Relaxed structures from a DFT study of Be on Cd's site at the I2 stacking fault on (0001) in CdSe (P63mc)

They can include metastable forms, forms that only their symmetry keeps from distorting, and reference structures, such as a clean host or a free molecule. Many lattices were held, and may come from another functional. Learned potentials proposed many of the starting structures, and made any amorphous part.

The perfect crystal (CdSe), relaxed in r2SCAN with the lattice free:
{"group": "P6_3mc", "cell": {"a": 4.347, "c": 7.089}, "sites": [["Cd", "2b", "1/3", "2/3", 0.0005], ["Se", "2b", "1/3", "2/3", 0.3765]]}

A periodic cell with the fault and no guest (8 Cd and 8 Se atoms), relaxed in r2SCAN:
16
Lattice="4.3467 0 0 2.1733 3.7643 0 -2.1733 -1.2548 28.355" pbc="T T T"
Cd 0 0 0.001
Se 0 0 2.665
Cd 2.173 1.255 3.546
Se 2.173 1.255 6.21
Cd 0 0 7.091
Se 0 0 9.755
Cd 2.173 1.255 10.633
Se 2.173 1.255 13.296
Cd 4.347 2.51 14.176
Se 4.347 2.51 16.838
Cd 0 0 17.722
Se 0 0 20.386
Cd 4.347 2.51 21.267
Se 4.347 2.51 23.931
Cd 0 0 24.811
Se 0 0 27.475

A periodic cell with the fault and a point defect at one site (1 Be, 95 Cd and 96 Se atoms), relaxed in r2SCAN:
192
Lattice="13.0401 -7.5287 0 0 15.0574 0 -2.1733 -1.2548 28.355" pbc="T T T"
Cd 6.524 -3.763 0.003
Cd 10.869 -3.761 0.005
Cd 8.701 0.003 -0.001
Cd 6.525 3.768 0.004
Cd 10.873 3.765 0.016
Cd 0.002 7.533 0.002
Cd 4.352 7.536 -0.001
Cd 8.696 7.536 0.016
Cd 2.176 11.295 0.005
Se 6.523 -3.766 2.673
Se 10.864 -3.762 2.675
Se 0.001 0.002 2.658
Se 4.348 0 2.664
Se 8.696 0.003 2.667
Se 2.173 3.767 2.664
Se 6.524 3.768 2.671
Se 10.873 3.767 2.684
Se -0.001 7.534 2.673
Se 4.349 7.532 2.667
Se 8.697 7.535 2.684
Se 2.173 11.292 2.675
Cd 2.173 1.256 3.547
Cd 6.521 1.256 3.549
Cd 4.347 5.022 3.549
Cd 10.878 -6.271 3.568
Cd 4.349 -2.509 3.557
Cd 8.692 -2.503 3.566
Cd 10.864 1.255 3.571
Cd 0 5.023 3.557
Cd 8.697 5.023 3.566
Cd 2.178 8.781 3.566
Cd 6.518 8.783 3.571
Cd 0.007 12.558 3.567
Se 10.883 -6.276 6.236
Se 4.346 -2.507 6.225
Se 8.687 -2.494 6.235
Se 2.176 1.257 6.216
Se 6.515 1.257 6.217
Se 10.852 1.252 6.238
Se 0.001 5.018 6.225
Se 4.345 5.015 6.218
Se 8.692 5.019 6.232
Se 2.183 8.772 6.235
Se 6.509 8.773 6.239
Se 0.005 12.564 6.236
Cd 6.519 -3.768 7.106
Cd 10.861 -3.759 7.105
Cd 4.345 0.006 7.11
Cd 8.671 0.012 7.148
Cd 2.177 3.761 7.11
Cd 6.514 3.762 7.11
Cd 10.874 3.768 7.107
Cd -0.005 7.531 7.106
Cd 4.345 7.505 7.149
Cd 8.699 7.534 7.108
Cd 2.174 11.287 7.104
Cd 0.02 0.013 7.151
Se 6.517 -3.788 9.771
Se 10.844 -3.754 9.77
Se 0.056 0.032 9.825
Se 4.343 -0.007 9.776
Se 8.632 0.032 9.823
Se 2.165 3.765 9.776
Se 6.523 3.766 9.777
Se 10.884 3.774 9.772
Se -0.022 7.538 9.771
Se 4.344 7.459 9.823
Se 8.711 7.54 9.772
Se 2.171 11.268 9.77
Cd 4.343 -2.525 10.63
Cd -0.015 5.024 10.63
Cd 8.704 5.025 10.629
Cd 10.886 -6.265 10.656
Cd 8.671 -2.497 10.655
Cd 2.233 1.29 10.745
Cd 6.454 1.29 10.742
Cd 10.842 1.262 10.655
Cd 4.344 4.945 10.742
Cd 2.173 8.758 10.655
Cd 6.514 8.759 10.655
Cd 0.017 12.559 10.655
Se 10.922 -6.246 13.318
Se 4.344 -2.521 13.291
Se 8.635 -2.477 13.317
Se 10.804 1.282 13.317
Se -0.011 5.021 13.291
Se 8.698 5.021 13.291
Se 2.173 8.715 13.317
Se 6.513 8.714 13.317
Se 0.053 12.581 13.317
Se 2.455 1.418 13.421
Se 6.234 1.415 13.418
Se 4.343 4.689 13.419
Cd 8.689 -5.023 14.158
Cd 2.23 -1.162 14.168
Cd 6.458 -1.162 14.167
Cd 10.846 -1.247 14.159
Cd 0.109 2.511 14.169
Be 4.346 2.507 14.184
Cd 8.577 2.511 14.168
Cd 2.223 6.172 14.167
Cd 6.464 6.171 14.168
Cd 10.881 6.281 14.158
Cd -0.004 10.035 14.158
Cd 4.343 10.015 14.159
Se 4.341 2.505 16.488
Se 8.691 -5.023 16.823
Se 10.868 -1.26 16.823
Se 2.169 -1.248 16.827
Se 6.518 -1.247 16.827
Se 0.006 2.5 16.828
Se 8.681 2.499 16.827
Se 2.18 6.266 16.827
Se 6.506 6.265 16.827
Se 10.86 6.268 16.823
Se -0.004 10.035 16.823
Se 4.344 10.039 16.823
Cd 4.343 0.063 17.617
Cd 2.229 3.727 17.617
Cd 6.455 3.724 17.615
Cd 6.517 -3.762 17.703
Cd 10.869 -3.769 17.702
Cd -0.011 -0.008 17.713
Cd 8.697 -0.008 17.712
Cd 10.857 3.759 17.702
Cd 0.002 7.522 17.703
Cd 4.344 7.533 17.713
Cd 8.685 7.52 17.702
Cd 2.171 11.295 17.702
Se 4.349 0.029 20.299
Se 2.201 3.749 20.3
Se 6.496 3.749 20.297
Se 6.521 -3.76 20.369
Se 10.873 -3.767 20.368
Se 0 -0.001 20.375
Se 8.695 -0.001 20.374
Se 10.863 3.761 20.368
Se 0.006 7.525 20.369
Se 4.348 7.529 20.374
Se 8.689 7.525 20.368
Se 2.175 11.298 20.368
Cd 2.196 -1.239 21.227
Cd 6.501 -1.24 21.229
Cd 0.026 2.52 21.227
Cd 8.67 2.519 21.228
Cd 2.178 6.248 21.229
Cd 6.518 6.247 21.229
Cd 8.695 -5.02 21.25
Cd 10.871 -1.257 21.253
Cd 4.35 2.51 21.264
Cd 10.864 6.271 21.253
Cd 0.002 10.038 21.25
Cd 4.348 10.041 21.252
Se 8.696 -5.018 23.917
Se 2.185 -1.251 23.899
Se 10.868 -1.252 23.919
Se 6.517 -1.249 23.901
Se 0.009 2.517 23.899
Se 4.353 2.513 23.922
Se 8.688 2.516 23.9
Se 2.177 6.269 23.901
Se 6.523 6.266 23.9
Se 10.87 6.276 23.919
Se 0.003 10.04 23.917
Se 4.35 10.038 23.919
Cd 6.523 -3.758 24.797
Cd 10.873 -3.764 24.797
Cd 0.011 0.006 24.785
Cd 4.35 0 24.807
Cd 8.69 0.007 24.791
Cd 2.176 3.767 24.806
Cd 6.527 3.768 24.817
Cd 10.864 3.762 24.797
Cd 0.008 7.528 24.797
Cd 4.352 7.522 24.791
Cd 8.69 7.527 24.797
Cd 2.177 11.299 24.798
Se 6.523 -3.761 27.467
Se 10.868 -3.761 27.467
Se 0.004 0.003 27.456
Se 4.351 0.003 27.472
Se 8.697 0.006 27.463
Se 2.177 3.768 27.471
Se 6.527 3.77 27.481
Se 10.868 3.763 27.466
Se 0.004 7.531 27.466
Se 4.353 7.53 27.463
Se 8.692 7.532 27.467
Se 2.176 11.294 27.467
Cd -2.171 -1.252 28.342
Cd 2.174 -1.253 28.351
Cd 0.001 2.511 28.351

A periodic cell with the fault and a point defect at one site (1 Be, 95 Cd and 96 Se atoms), relaxed in r2SCAN:
192
Lattice="13.0401 -7.5287 0 0 15.0574 0 -2.1733 -1.2548 28.355" pbc="T T T"
Cd 10.864 -3.769 0.029
Cd 8.687 0.001 0.025
Cd 13.034 -0.003 0.025
Cd 6.51 3.761 0.032
Cd 10.866 3.763 0.025
Cd 4.342 7.526 0.025
Cd 8.69 7.532 0.024
Cd 2.166 11.297 0.029
Cd 6.513 11.292 0.025
Se 6.507 -3.762 2.694
Se 10.868 -3.767 2.698
Se -0.009 -0.003 2.651
Se 4.348 -0.003 2.654
Se 8.683 0.008 2.693
Se 2.169 3.771 2.654
Se 6.51 3.761 2.7
Se 10.873 3.767 2.693
Se -0.007 7.52 2.694
Se 4.346 7.521 2.693
Se 8.697 7.537 2.693
Se 2.169 11.3 2.698
Cd 2.169 1.255 3.502
Cd 10.88 -6.279 3.588
Cd 4.34 -2.492 3.589
Cd 8.687 -2.508 3.564
Cd 6.5 1.248 3.589
Cd 10.863 1.256 3.577
Cd 0.009 5.009 3.588
Cd 4.329 5.009 3.589
Cd 8.692 5.021 3.563
Cd 2.169 8.782 3.565
Cd 6.517 8.784 3.578
Cd 0 12.566 3.589
Se 8.697 -2.509 6.23
Se 2.175 1.258 6.163
Se 10.867 1.258 6.245
Se 8.691 5.02 6.229
Se 2.174 8.79 6.23
Se 6.521 8.786 6.246
Se 10.905 -6.294 6.258
Se 4.348 -2.465 6.259
Se 6.484 1.234 6.259
Se 0.038 5.002 6.258
Se 4.309 5.002 6.259
Se -0.001 12.594 6.259
Cd 6.516 -3.753 7.117
Cd 10.876 -3.767 7.09
Cd 8.685 0.003 7.117
Cd 6.512 3.762 7.089
Cd 10.873 3.776 7.117
Cd 0.005 7.523 7.116
Cd 4.343 7.523 7.117
Cd 8.705 7.532 7.116
Cd 2.174 11.306 7.091
Cd 0.065 0.04 7.199
Cd 4.285 0.039 7.198
Cd 2.174 3.696 7.197
Se 10.864 -3.757 9.754
Se 6.471 -3.725 9.779
Se 8.638 0.029 9.779
Se 6.532 3.771 9.754
Se 10.924 3.805 9.779
Se 0.01 7.467 9.779
Se 4.344 7.466 9.779
Se 8.758 7.558 9.779
Se 2.178 11.287 9.755
Se 0.291 0.168 9.874
Se 4.063 0.168 9.873
Se 2.177 3.438 9.872
Cd 10.985 -6.268 10.623
Cd 8.683 -2.5 10.625
Cd 4.293 -2.41 10.622
Be 2.177 1.259 10.638
Cd 6.411 1.259 10.622
Cd 10.87 1.257 10.612
Cd 0.059 4.923 10.622
Cd 4.297 4.922 10.622
Cd 8.712 5.029 10.624
Cd 2.177 8.769 10.625
Cd 6.525 8.785 10.612
Cd 0.064 12.647 10.623
Se 2.178 1.255 12.94
Se 10.883 -6.284 13.283
Se 4.355 -2.495 13.282
Se 8.706 -2.513 13.288
Se 6.514 1.245 13.282
Se 10.872 1.256 13.278
Se 0.019 5.016 13.282
Se 4.339 5.014 13.282
Se 8.693 5.015 13.288
Se 2.179 8.791 13.288
Se 6.526 8.783 13.278
Se 0.003 12.562 13.283
Cd 2.179 -1.185 14.067
Cd 0.065 2.476 14.068
Cd 4.291 2.474 14.067
Cd 8.707 -5.026 14.156
Cd 6.535 -1.26 14.17
Cd 10.882 -1.257 14.156
Cd 8.691 2.502 14.156
Cd 2.18 6.284 14.17
Cd 6.516 6.271 14.156
Cd 10.864 6.269 14.171
Cd 0.003 10.049 14.157
Cd 4.355 10.048 14.155
Se 2.179 -1.226 16.747
Se 0.03 2.494 16.748
Se 4.324 2.493 16.748
Se 8.707 -5.028 16.821
Se 6.527 -1.257 16.831
Se 10.882 -1.259 16.821
Se 8.689 2.501 16.821
Se 2.179 6.275 16.831
Se 6.514 6.268 16.821
Se 10.869 6.271 16.832
Se 0.003 10.049 16.822
Se 4.353 10.048 16.82
Cd 6.535 -3.769 17.707
Cd 10.902 -3.783 17.676
Cd 0.012 0.003 17.69
Cd 4.344 0.003 17.692
Cd 8.706 -0.009 17.709
Cd 6.493 3.744 17.673
Cd 2.178 3.754 17.692
Cd 10.86 3.759 17.709
Cd 0.008 7.538 17.707
Cd 4.349 7.538 17.709
Cd 8.689 7.519 17.709
Cd 2.179 11.328 17.675
Se 10.877 -3.77 20.35
Se 6.512 3.757 20.347
Se 2.175 11.301 20.349
Se 6.524 -3.767 20.373
Se 0.003 -0.001 20.358
Se 4.347 -0.001 20.359
Se 8.698 -0.005 20.376
Se 2.175 3.761 20.359
Se 10.863 3.759 20.375
Se 0.002 7.529 20.373
Se 4.347 7.53 20.375
Se 8.689 7.524 20.375
Cd 8.702 -5.019 21.249
Cd 10.869 6.273 21.247
Cd 0.007 10.042 21.249
Cd 2.176 -1.254 21.254
Cd 6.52 -1.257 21.254
Cd 10.872 -1.264 21.254
Cd 0.004 2.506 21.254
Cd 4.346 2.507 21.255
Cd 8.682 2.508 21.254
Cd 2.174 6.27 21.254
Cd 6.515 6.261 21.254
Cd 4.344 10.043 21.254
Se 8.688 -5.017 23.918
Se 2.173 -1.258 23.921
Se 6.518 -1.259 23.924
Se 10.865 -1.255 23.924
Se -0.003 2.511 23.921
Se 4.348 2.51 23.921
Se 8.683 2.507 23.924
Se 2.169 6.274 23.924
Se 6.512 6.266 23.924
Se 10.862 6.271 23.917
Se -0.001 10.033 23.918
Se 4.346 10.037 23.923
Cd 6.517 -3.766 24.823
Cd 10.86 -3.765 24.809
Cd -0.004 -0.002 24.799
Cd 4.347 0 24.807
Cd 8.69 -0.003 24.817
Cd 2.174 3.764 24.807
Cd 6.516 3.762 24.832
Cd 10.863 3.758 24.799
Cd -0.003 7.526 24.823
Cd 4.343 7.527 24.817
Cd 8.686 7.529 24.799
Cd 2.17 11.287 24.808
Se 6.516 -3.766 27.493
Se 10.854 -3.762 27.477
Se -0.006 -0.001 27.468
Se 4.348 0.004 27.476
Se 8.688 -0.001 27.487
Se 2.175 3.767 27.476
Se 6.514 3.762 27.499
Se 10.862 3.755 27.469
Se -0.005 7.529 27.493
Se 4.341 7.528 27.487
Se 8.681 7.532 27.47
Se 2.167 11.284 27.476
Cd 2.173 -1.259 28.341
Cd -0.006 2.515 28.341
Cd 10.854 6.269 28.338

A periodic cell with the fault and a point defect at one site (1 Be, 95 Cd and 96 Se atoms), relaxed in r2SCAN:
192
Lattice="13.0401 -7.5287 0 0 15.0574 0 -2.1733 -1.2548 28.355" pbc="T T T"
Cd 4.351 -0.002 -0.001
Cd 2.176 3.766 -0.001
Cd 0 15.055 0.004
Se 6.519 3.761 2.649
Se 6.516 -3.765 2.654
Se 10.866 -3.769 2.651
Se -0.002 -0.003 2.669
Se 4.346 -0.003 2.665
Se 8.69 -0.001 2.66
Se 2.174 3.761 2.665
Se 10.869 3.761 2.656
Se -0.001 7.521 2.654
Se 4.346 7.523 2.659
Se 8.694 7.528 2.655
Se 2.171 11.291 2.651
Cd 4.343 -2.515 3.547
Cd 8.692 -2.515 3.541
Cd 10.868 1.25 3.544
Cd -0.004 5.014 3.548
Cd 8.693 5.016 3.538
Cd 2.17 8.781 3.541
Cd 6.519 8.783 3.543
Cd 10.863 -6.275 3.553
Cd 2.173 1.251 3.555
Cd 6.518 1.257 3.552
Cd 4.35 5.013 3.551
Cd 0 12.541 3.553
Se 10.863 -6.275 6.221
Se 4.342 -2.511 6.216
Se 8.689 -2.518 6.212
Se 2.174 1.252 6.222
Se 6.515 1.26 6.219
Se 10.873 1.252 6.214
Se -0.002 5.011 6.216
Se 4.35 5.01 6.219
Se 8.696 5.019 6.208
Se 2.164 8.781 6.212
Se 6.522 8.787 6.213
Se -0.001 12.542 6.22
Cd 6.512 -3.762 7.113
Cd 10.864 -3.765 7.111
Cd -0.002 -0.004 7.102
Cd 4.347 -0.004 7.112
Cd 8.693 -0.004 7.082
Cd 2.172 3.762 7.112
Cd 6.53 3.769 7.117
Cd 10.863 3.761 7.108
Cd -0.001 7.516 7.114
Cd 4.344 7.528 7.081
Cd 8.69 7.524 7.107
Cd 2.174 11.288 7.111
Se 8.693 -0.001 9.75
Se 4.345 7.528 9.749
Se 6.495 -3.751 9.782
Se 10.86 -3.765 9.779
Se -0.001 -0.002 9.77
Se 4.349 0.004 9.779
Se 2.177 3.764 9.779
Se 6.545 3.779 9.785
Se 10.868 3.759 9.776
Se 0 7.5 9.782
Se 8.69 7.532 9.776
Se 2.171 11.288 9.779
Cd 8.681 -2.504 10.645
Cd 10.867 1.242 10.642
Cd 6.53 1.261 10.644
Cd 4.356 5.024 10.644
Cd 2.172 8.771 10.644
Cd 6.509 8.789 10.642
Cd 10.867 -6.276 10.656
Cd 4.323 -2.497 10.691
Cd 2.17 1.252 10.657
Cd -0.001 4.992 10.691
Cd 8.717 5.033 10.693
Cd -0.001 12.549 10.657
Se 10.86 -6.273 13.32
Se 8.67 -2.497 13.308
Se 10.863 1.229 13.306
Se 2.176 1.256 13.321
Se 6.54 1.265 13.308
Se 4.365 5.032 13.308
Se 2.173 8.758 13.308
Se 6.496 8.793 13.306
Se -0.002 12.541 13.321
Se 4.288 -2.477 13.365
Se -0.002 4.953 13.365
Se 8.749 5.052 13.366
Cd 8.676 -5.012 14.164
Cd 10.866 -1.279 14.199
Cd 6.496 -1.244 14.2
Cd 4.359 2.517 14.165
Cd 8.711 2.522 14.2
Cd 2.17 6.249 14.2
Cd 6.539 6.284 14.2
Cd -0.003 10.019 14.165
Cd 4.325 10.051 14.198
Cd 2.111 -1.221 14.287
Cd -0.003 2.439 14.285
Cd 10.926 6.308 14.29
Se 8.678 -5.012 16.826
Se 4.357 2.517 16.826
Se -0.002 10.023 16.826
Se 10.866 -1.324 16.861
Se 6.456 -1.221 16.862
Se 8.75 2.547 16.862
Se 2.169 6.205 16.862
Se 6.58 6.307 16.862
Se 4.286 10.074 16.86
Se 1.887 -1.092 16.963
Se -0.002 2.184 16.962
Se 11.15 6.438 16.966
Cd 10.91 -3.868 17.713
Cd 6.497 -3.753 17.705
Be -0.001 0.002 17.727
Cd 4.23 0.013 17.714
Cd 8.69 0.001 17.704
Cd 2.124 3.66 17.714
Cd 6.536 3.775 17.707
Cd 10.932 3.856 17.715
Cd -0.003 7.505 17.705
Cd 4.345 7.528 17.704
Cd 8.805 7.541 17.715
Cd 2.104 11.384 17.714
Se 0.002 0.002 20.041
Se 6.525 -3.762 20.37
Se 10.875 -3.768 20.374
Se 4.339 0.004 20.375
Se 8.696 0.004 20.372
Se 2.171 3.759 20.375
Se 6.522 3.768 20.372
Se 10.875 3.775 20.375
Se 0.003 7.534 20.37
Se 4.349 7.531 20.371
Se 8.706 7.533 20.375
Se 2.172 11.304 20.374
Cd 6.519 -1.252 21.247
Cd 10.872 -1.253 21.248
Cd 2.114 -1.216 21.169
Cd 0.003 2.441 21.169
Cd 8.698 2.517 21.25
Cd 2.173 6.274 21.247
Cd 6.527 6.277 21.25
Cd 10.931 6.313 21.169
Cd 4.35 10.045 21.248
Cd 8.698 -5.015 21.252
Cd 4.35 2.513 21.252
Cd 0.004 10.043 21.252
Se 2.154 -1.236 23.849
Se 0.007 2.483 23.849
Se 10.897 6.292 23.849
Se 8.699 -5.015 23.916
Se 10.874 -1.256 23.914
Se 6.521 -1.249 23.913
Se 4.354 2.514 23.916
Se 8.704 2.516 23.915
Se 2.179 6.272 23.913
Se 6.53 6.28 23.915
Se 0.006 10.041 23.916
Se 4.349 10.046 23.914
Cd 6.525 -3.758 24.797
Cd 10.893 -3.776 24.773
Cd 0.006 0.003 24.813
Cd 4.331 -0.004 24.774
Cd 8.7 0.002 24.795
Cd 2.161 3.754 24.774
Cd 6.529 3.769 24.798
Cd 10.877 3.792 24.775
Cd 0.007 7.531 24.797
Cd 4.352 7.534 24.795
Cd 8.722 7.524 24.775
Cd 2.176 11.322 24.772
Se 10.876 -3.77 27.445
Se 4.343 -0.005 27.446
Se 2.168 3.762 27.446
Se 10.868 3.772 27.447
Se 8.703 7.523 27.446
Se 2.175 11.301 27.444
Se 6.524 -3.765 27.463
Se 0.001 -0.001 27.47
Se 8.695 -0.002 27.462
Se 6.521 3.763 27.464
Se 0.003 7.53 27.463
Se 4.348 7.529 27.462
Cd 4.344 -5.015 28.339
Cd 8.702 -5.024 28.336
Cd 6.518 -1.253 28.345
Cd 4.342 2.505 28.334
Cd 8.7 2.511 28.341
Cd -2.17 6.267 28.339
Cd 2.176 6.269 28.344
Cd 6.527 6.277 28.341
Cd 0.001 10.045 28.335

A periodic cell with the fault and a point defect at one site (1 Be, 95 Cd and 96 Se atoms), relaxed in r2SCAN:
192
Lattice="13.0401 -7.5287 0 0 15.0574 0 -2.1733 -1.2548 28.355" pbc="T T T"
Se 6.511 -3.769 2.649
Se 10.862 -3.771 2.649
Se 0.021 0.007 2.583
Se 4.317 0.007 2.583
Se 8.684 -0.005 2.647
Se 2.169 3.728 2.582
Se 6.516 3.757 2.649
Se 10.867 3.759 2.649
Se -0.004 7.516 2.648
Se 4.342 7.515 2.647
Se 8.693 7.523 2.649
Se 2.169 11.284 2.649
Cd 10.885 -6.29 3.506
Cd 4.338 -2.494 3.508
Cd 8.687 -2.516 3.529
Cd 2.17 1.247 3.546
Cd 6.493 1.238 3.508
Cd 10.862 1.245 3.529
Cd 0.014 4.996 3.508
Cd 4.324 4.996 3.507
Cd 8.69 5.011 3.53
Cd 2.17 8.773 3.53
Cd 6.515 8.775 3.53
Cd 0 12.563 3.507
Se 10.866 -6.283 6.179
Se 4.342 -2.507 6.18
Se 8.688 -2.514 6.197
Se 2.169 1.25 6.203
Se 6.51 1.244 6.18
Se 10.859 1.247 6.196
Se 0.001 5.011 6.179
Se 4.334 5.012 6.179
Se 8.684 5.011 6.197
Se 2.169 8.778 6.197
Se 6.512 8.778 6.196
Se -0.006 12.549 6.179
Cd 6.511 -3.768 7.075
Cd 10.866 -3.772 7.067
Cd -0.008 -0.006 7.085
Cd 4.345 -0.007 7.088
Cd 8.683 -0.004 7.083
Cd 2.169 3.763 7.087
Cd 6.504 3.753 7.07
Cd 10.864 3.76 7.074
Cd -0.006 7.519 7.075
Cd 4.34 7.518 7.083
Cd 8.69 7.525 7.073
Cd 2.168 11.293 7.068
Se 6.519 -3.766 9.745
Se 10.863 -3.761 9.738
Se 6.509 3.76 9.741
Se 10.862 3.762 9.743
Se -0.004 7.533 9.745
Se 8.687 7.529 9.743
Se 2.173 11.292 9.739
Se -0.004 0 9.75
Se 4.347 -0.001 9.754
Se 8.688 0.002 9.753
Se 2.171 3.769 9.753
Se 4.344 7.526 9.754
Cd 10.859 -6.269 10.624
Cd 4.346 -2.514 10.63
Cd 8.69 -2.51 10.637
Cd 2.172 1.257 10.628
Cd 6.517 1.258 10.648
Cd 10.863 1.255 10.64
Cd -0.007 5.024 10.629
Cd 4.345 5.019 10.647
Cd 8.684 5.016 10.62
Cd 2.17 8.785 10.637
Cd 6.517 8.784 10.64
Cd -0.002 12.542 10.624
Se 10.864 -6.265 13.291
Se 4.356 -2.51 13.297
Se 8.693 -2.506 13.307
Se 2.178 1.262 13.295
Se 6.521 1.263 13.315
Se 10.871 1.26 13.309
Se 0 5.035 13.296
Se 4.35 5.023 13.314
Se 8.685 5.019 13.289
Se 2.172 8.789 13.306
Se 6.523 8.792 13.309
Se 0.002 12.548 13.291
Cd 8.698 -5.013 14.204
Cd 2.18 -1.253 14.163
Cd 10.865 -1.25 14.199
Cd 6.522 -1.248 14.199
Cd 0.001 2.521 14.163
Cd 4.345 2.514 14.208
Cd 8.699 2.516 14.199
Cd 2.176 6.279 14.198
Cd 6.524 6.283 14.199
Cd 10.861 6.276 14.158
Cd 0.002 10.047 14.204
Cd 4.346 10.042 14.199
Se 2.184 -1.251 16.829
Se 0.005 2.524 16.829
Se 10.866 6.278 16.825
Se 8.704 -5.014 16.873
Se 10.87 -1.255 16.866
Se 6.52 -1.241 16.866
Se 4.347 2.514 16.876
Se 8.707 2.52 16.866
Se 2.181 6.274 16.866
Se 6.532 6.288 16.866
Se 4.344 10.047 16.866
Se 0.006 10.052 16.873
Cd 6.523 -3.755 17.742
Cd 0.005 0.007 17.679
Cd 6.528 3.774 17.742
Cd 0.006 7.535 17.742
Cd 10.885 -3.766 17.763
Cd 4.338 0.001 17.764
Cd 8.699 0.008 17.753
Cd 2.165 3.764 17.763
Cd 10.874 3.79 17.762
Cd 4.353 7.536 17.754
Cd 8.715 7.53 17.763
Cd 2.178 11.317 17.763
Se 0.006 0.005 20.34
Se 6.527 -3.758 20.407
Se 10.912 -3.778 20.433
Se 4.318 -0.017 20.433
Se 8.7 0.006 20.422
Se 2.142 3.751 20.433
Se 6.527 3.771 20.408
Se 10.872 3.813 20.433
Se 0.007 7.535 20.407
Se 4.354 7.535 20.422
Se 8.737 7.512 20.433
Se 2.182 11.342 20.433
Cd 8.708 -5.017 21.258
Cd 10.878 -1.258 21.294
Cd 6.517 -1.247 21.295
Cd 4.346 2.512 21.258
Cd 8.707 2.523 21.294
Cd 2.177 6.27 21.295
Cd 6.538 6.282 21.295
Cd 0.007 10.054 21.259
Cd 4.347 10.052 21.295
Cd 2.119 -1.213 21.374
Cd 0.008 2.443 21.372
Cd 10.935 6.315 21.374
Se 8.684 -5.012 23.922
Se 4.364 2.517 23.922
Se 0.003 10.023 23.922
Se 10.875 -1.324 23.956
Se 6.461 -1.224 23.957
Se 1.891 -1.09 24.048
Se 0.004 2.178 24.047
Se 8.755 2.548 23.957
Se 2.173 6.205 23.957
Se 6.586 6.305 23.957
Se 11.156 6.439 24.049
Se 4.292 10.077 23.957
Cd 10.919 -3.871 24.8
Cd 6.505 -3.754 24.8
Be 0.003 -0.001 24.814
Cd 4.234 0.012 24.801
Cd 8.697 -0.001 24.793
Cd 2.129 3.658 24.8
Cd 6.542 3.775 24.801
Cd 10.938 3.857 24.802
Cd 0.004 7.507 24.801
Cd 4.351 7.529 24.793
Cd 8.812 7.541 24.802
Cd 2.108 11.387 24.802
Se 0.001 -0.004 27.127
Se 6.522 -3.771 27.464
Se 10.873 -3.778 27.461
Se 4.336 -0.006 27.462
Se 8.694 -0.005 27.461
Se 2.168 3.75 27.462
Se 6.519 3.758 27.464
Se 10.872 3.768 27.463
Se 0 7.525 27.464
Se 4.348 7.524 27.461
Se 8.705 7.522 27.463
Se 2.169 11.297 27.463
Cd 8.696 -5.026 28.339
Cd 6.516 -1.26 28.336
Cd -2.109 -1.224 28.257
Cd 2.111 -1.224 28.258
Cd 0 2.433 28.257
Cd 4.345 2.503 28.34
Cd 8.696 2.508 28.339
Cd -2.171 6.264 28.337
Cd 2.172 6.264 28.337
Cd 6.525 6.268 28.338
Cd 0.001 10.035 28.34
Cd 4.344 10.037 28.338
